Relaxed surfaces of SrBeGeO4 (Cc)

Miller indices refer to the conventional cell with roughly a = 5.0 Å, b = 8.6 Å, c = 8.3 Å, beta = 90.5°. A slab's termination, or an adsorbate's site, needn't be the most stable one. Unless it was free, the lattice is the bulk crystal's, which may come from another functional.

A (001) slab (4 Be, 4 Ge, 16 O and 4 Sr atoms), relaxed in r2SCAN with the first 12 atoms held:
28
Lattice="4.9443 0 0 2.4254 4.3085 0 0 0 30.7352" pbc="T T F"
O 5.582 2.325 12.071
Ge 5.014 2.489 13.72
O 3.942 1.117 13.982
O 4.128 3.983 13.952
Be 2.473 0.968 14.647
O 1.484 2.261 14.718
Sr 2.552 4.087 16.018
O 2.652 0.506 16.229
Ge 2.788 1.081 17.879
O 4.509 1.342 18.141
O 1.921 2.586 18.11
Be 5.36 2.549 18.805
O 2.688 0.716 7.808
Sr 2.619 4.098 8.074
Ge 2.652 1.068 9.525
O 1.712 2.546 9.746
O 4.329 1.25 10.016
O 4.36 3.958 10.283
Be 5.186 2.55 10.516
Sr 2.517 4.053 12.038
O 4.65 4.02 18.774
Sr 2.617 3.99 20.299
O 5.697 2.213 20.356
Ge 5.104 2.389 22.034
O 3.938 1.09 22.051
O 4.268 3.905 22.184
Be 2.489 0.958 22.527
O 1.605 2.143 22.943

A (11-2) slab (8 Be, 8 Ge, 32 O and 8 Sr atoms), relaxed in r2SCAN with the first 23 atoms held:
56
Lattice="4.9443 0 0 -0.1863 12.0912 0 0 0 26.7971" pbc="T T F"
O 1.081 1.76 11.292
O 4.857 4.073 11.402
O 3.069 6.985 11.57
Ge 2.495 0.908 11.86
Sr 2.438 4.455 12.056
Sr -0.131 10.5 12.055
Be 0.091 2.649 12.233
O 0.481 7.908 12.403
O 3.567 2.084 12.613
Ge 2.202 7.918 12.774
O 2.697 9.58 12.974
O 1.741 11.983 13.169
O 0.862 3.11 13.628
Be 2.056 10.617 14.055
O 3.506 4.887 14.256
O 2.338 7.201 14.366
O 0.55 10.112 14.534
Ge -0.024 4.035 14.824
Sr 2.48 1.535 15.019
Sr -0.081 7.583 15.02
Be 2.517 5.776 15.197
O 2.906 11.035 15.367
O 1.048 5.211 15.577
O 0.827 8.7 7.902
O 3.68 10.924 8.46
O 0.729 3.806 8.678
O 2.773 2.073 8.849
Sr 0.122 1.288 8.943
Be 2.267 3.457 8.88
Ge 0.03 9.815 8.898
Sr 2.412 7.291 8.981
O 3.015 4.786 9.41
Be 2.651 11.25 9.564
Ge 4.742 4.756 9.78
O 1.153 10.933 9.767
O 0.268 6.441 9.995
O 4.188 8.898 10.244
O 3.282 12.008 10.809
Be 4.559 7.517 11.036
Ge 4.632 11.082 15.674
O 0.448 0.603 15.95
O 4.275 3.01 16.167
O 3.296 6.311 16.604
Be 4.807 1.694 16.962
O 1.044 8.208 17.246
O 4.738 10.395 17.337
O 3.398 0.986 17.644
Sr 2.276 10.613 17.737
Be 4.732 8.881 17.769
Ge 2.351 7.136 17.855
O 0.903 2.29 18.065
Sr 4.807 4.794 18.128
O 3.429 8.457 18.399
Ge 2.552 2.257 18.468
O 1.746 6.001 18.95
O 3.311 3.344 19.447

A (111) slab (12 Be, 12 Ge, 48 O and 12 Sr atoms), relaxed in r2SCAN with the first 34 atoms held:
84
Lattice="9.6067 0 0 -2.4973 9.568 0 0 0 26.966" pbc="T T F"
Sr 2.755 3.361 11.302
Sr 1.506 8.145 11.302
Be 6.292 1.644 11.555
Be 5.044 6.428 11.555
O 0.523 2.074 11.654
O -0.725 6.858 11.654
Be 1.489 0.771 11.997
Be 0.24 5.555 11.997
O 5.327 0.595 12.403
O 4.078 5.379 12.403
O 7.418 2.122 12.675
O 6.17 6.906 12.675
O -0.641 4.446 12.78
O -1.89 9.23 12.78
Ge -0.547 2.692 12.897
Ge -1.795 7.476 12.897
O 2.615 1.39 13.046
O 1.366 6.174 13.046
Sr 6.31 4.333 13.231
Sr 5.061 9.117 13.231
Ge 4.257 1.232 13.636
Ge 3.008 6.016 13.636
O 4.665 2.8 14.285
O 3.417 7.584 14.285
O -0.138 2.286 14.545
O -1.387 7.07 14.545
O 4.162 0.099 14.98
O 2.913 4.883 14.98
Sr 1.506 0.529 15.157
Sr 0.258 5.313 15.157
Be 3.795 3.595 15.411
Be 2.546 8.379 15.411
O 7.633 4.026 15.509
O 6.384 8.81 15.509
O 3.125 0.215 7.847
O -0.299 4.9 8.233
O 2.583 5.273 8.25
O 0.385 0.637 8.411
Be 1.378 8.603 8.439
Be 6.462 9.263 8.444
Be 2.9 3.812 8.453
O 5.561 8.206 8.779
Ge 2.069 0.988 8.93
O 1.83 2.731 8.866
O 6.998 3.895 8.894
Ge 1.059 5.66 8.942
O 0.595 7.375 8.989
O 4.16 3.363 9.112
Sr 7.607 6.301 9.066
O 2.716 8.776 9.147
Sr -0.631 2.789 9.345
Ge 5.594 3.943 9.84
Ge 4.266 8.8 9.853
O 7.183 0.835 10.422
O 5.714 5.608 10.432
O 2.306 0.471 10.612
O 1.06 5.127 10.681
O 5.47 2.977 11.326
O 4.15 7.756 11.261
Be 8.605 2.741 15.804
Be 7.364 7.535 15.82
O 2.842 2.527 16.302
O 1.58 7.362 16.352
O 4.977 4.066 16.556
O 3.731 8.858 16.601
O 7.719 1.624 16.651
O 6.476 6.415 16.672
Sr 5.125 1.533 16.76
Ge 6.624 4.64 16.805
Ge 5.396 9.406 16.826
O 0.149 3.382 16.913
Sr 3.748 6.256 16.944
O -1.109 8.226 16.898
Ge 1.813 3.334 17.498
Ge 0.501 7.945 17.61
O 3.509 0.068 18.079
O 2.387 4.767 18.162
O 7.165 4.346 18.441
Be 2.436 0.914 18.534
O 5.975 9.214 18.463
O 1.54 2.015 18.778
Sr 8.622 2.366 18.784
Sr 7.381 7.077 18.846
O 0.114 7.116 19.051

A (11-1) slab (12 Be, 12 Ge, 48 O and 12 Sr atoms), relaxed in r2SCAN with the first 34 atoms held:
84
Lattice="9.7252 0 0 -2.3718 9.5999 0 0 0 26.8234" pbc="T T F"
O 0.952 1.654 11.28
O -0.234 6.454 11.28
Be 6.64 2.021 11.532
Sr 3.037 3.332 11.496
Be 5.454 6.821 11.532
Sr 1.851 8.132 11.496
O 5.668 3.332 11.828
O 4.482 8.132 11.828
O 0.94 4.437 12.565
O -0.246 9.237 12.565
O 6.83 1.192 12.909
O 5.644 5.992 12.909
Ge 5.953 4.296 13.264
Ge 4.767 9.095 13.264
Sr -0.547 2.403 13.392
Sr -1.733 7.203 13.392
O 3.02 2.228 13.72
O 1.834 7.028 13.72
Ge 2.402 0.618 13.991
O 7.543 4.178 13.976
Ge 1.216 5.418 13.991
O 6.357 8.978 13.976
O 4.839 3.88 14.551
O 3.653 8.68 14.551
O 0.93 0.839 14.916
Be 3.316 3.32 14.893
O -0.256 5.639 14.916
Be 2.13 8.12 14.893
O 2.327 4.588 15.075
O 1.141 9.388 15.075
Be 9.201 0.156 15.328
Sr 5.598 1.467 15.291
Be 8.015 4.956 15.328
Sr 4.412 6.267 15.291
Sr 1.621 0.044 7.857
O 3.787 0.872 7.938
O 3.312 5.337 7.974
Be 3.743 4.014 8.294
O 7.85 6.627 8.714
O -0.313 1.275 8.776
O 4.479 3.181 9.209
O 3.114 7.995 9.242
Ge 4.518 1.354 9.412
Ge 3.363 6.31 9.462
Sr 5.311 9.022 9.619
Sr 6.789 4.473 9.708
O 0.369 4.036 9.883
O -0.604 8.876 10.007
O 6.127 1.224 10.101
Ge -0.151 2.393 10.117
O 4.985 6.077 10.175
Ge -1.361 7.298 10.207
O 2.281 5.687 10.702
O 3.495 1.014 10.804
Be 0.733 5.153 11.002
Be 1.973 0.424 11.126
O 8.075 2.633 11.055
O 6.915 7.552 11.199
O 8.19 1.435 15.729
O 6.945 6.108 15.659
O 3.491 2.596 16.384
O 2.362 7.507 16.438
O 8.587 4.092 16.685
O 6.926 8.806 16.65
Sr 2.04 -0.001 17.125
Ge 8.461 2.446 17.135
Ge 7.315 7.094 17.057
Sr 0.906 5.633 17.16
O -0.786 7.199 17.541
O 5.825 0.397 17.607
O 4.176 5.223 17.575
Ge 3.742 3.555 17.831
Ge 2.585 8.458 17.945
O 0.21 1.781 18.017
Be 5.868 1.761 18.392
Be 4.715 6.41 18.394
O 6.19 6.839 18.375
O 7.365 2.141 18.456
Be 1.146 2.742 18.521
O 2.118 3.774 18.605
Sr 5.641 9.275 18.677
O 3.839 7.596 18.844
O 1.162 8.828 18.768
O 4.766 2.661 18.871
